Relaxed structures from a DFT study of gaseous ZnMe(CF3); name: methyl(trifluoromethyl)zinc

They can include metastable forms and fragments. An ion may have rearranged or come apart. Learned potentials proposed many of the starting structures.

The neutral form of ZnMe(CF3) (2 C, 3 F, 3 H and 1 Zn atoms, singlet), relaxed in ωB97X-D3(BJ):
9
pbc="F F F"
Zn 0.015 0.019 -0.075
C 0.388 0.437 -1.921
H -0.49 0.868 -2.408
H 0.675 -0.461 -2.473
H 1.206 1.158 -1.999
F 0.55 0.097 2.698
C -0.371 -0.417 1.835
F -1.576 0.057 2.26
F -0.396 -1.757 2.083

The cation of ZnMe(CF3) (2 C, 3 F, 3 H and 1 Zn atoms, charge +1, doublet), relaxed in ωB97X-D3(BJ):
9
pbc="F F F"
Zn 0.03 0.018 -0.152
C 0.421 0.459 -2.039
H -0.487 0.922 -2.423
H 0.654 -0.491 -2.518
H 1.269 1.142 -2.007
F 0.52 0.136 2.715
C -0.422 -0.461 2.042
F -1.607 0.034 2.256
F -0.378 -1.759 2.126

The anion of ZnMe(CF3) (2 C, 3 F, 3 H and 1 Zn atoms, charge -1, doublet), relaxed in ωB97X-D3(BJ):
9
pbc="F F F"
Zn 0.893 -0.679 -0.085
C 0.439 0.418 -1.733
H -0.585 0.193 -2.061
H 1.116 0.232 -2.573
H 0.479 1.489 -1.491
F -0.362 0.823 2.132
C -0.316 -0.476 1.641
F -1.653 -0.777 1.411
F -0.012 -1.224 2.759
